Relaxed crystal structures

WCo (P63/mmc), relaxed in r2SCAN:
{"group": "P6_3/mmc", "cell": {"a": 4.819, "c": 7.713}, "sites": [["W", "2a", 0, 0, 0], ["W", "4f", "1/3", "2/3", 0.0741], ["Co", "6h", 0.8249, 0.6498, 0.25]]}

WCo (P63/mmc), relaxed in PBEsol:
{"group": "P6_3/mmc", "cell": {"a": 4.776, "c": 7.736}, "sites": [["W", "2a", 0, 0, 0], ["W", "4f", "1/3", "2/3", 0.0755], ["Co", "6h", 0.8255, 0.651, 0.25]]}

W5Pt3 (Cmmm), relaxed in r2SCAN:
{"group": "Cmmm", "cell": {"a": 7.836, "b": 8.091, "c": 3.894}, "sites": [["W", "2a", 0, 0, 0], ["W", "4e", 0.25, 0.25, 0], ["W", "4j", 0, 0.2503, 0.5], ["Pt", "2b", 0.5, 0, 0], ["Pt", "4h", 0.2546, 0, 0.5]]}

WPt (P4/mmm), relaxed in r2SCAN:
{"group": "P4/mmm", "cell": {"a": 2.718, "c": 4.139}, "sites": [["W", "1a", 0, 0, 0], ["Pt", "1d", 0.5, 0.5, 0.5]]}

Cu3WO6 (Pa-3), relaxed in r2SCAN:
{"group": "Pa-3", "cell": {"a": 9.777}, "sites": [["Cu", "24d", 0.0969, 0.2481, 0.8602], ["W", "8c", 0.384, 0.384, 0.384], ["O", "24d", 0.0385, 0.1951, 0.5552], ["O", "24d", 0.09, 0.7193, 0.6965]]}

WPt (Fd-3m), relaxed in r2SCAN:
{"group": "Fd-3m", "origin": 2, "cell": {"a": 7.907}, "sites": [["W", "16c", 0, 0, 0], ["Pt", "16d", 0.5, 0.5, 0.5]]}
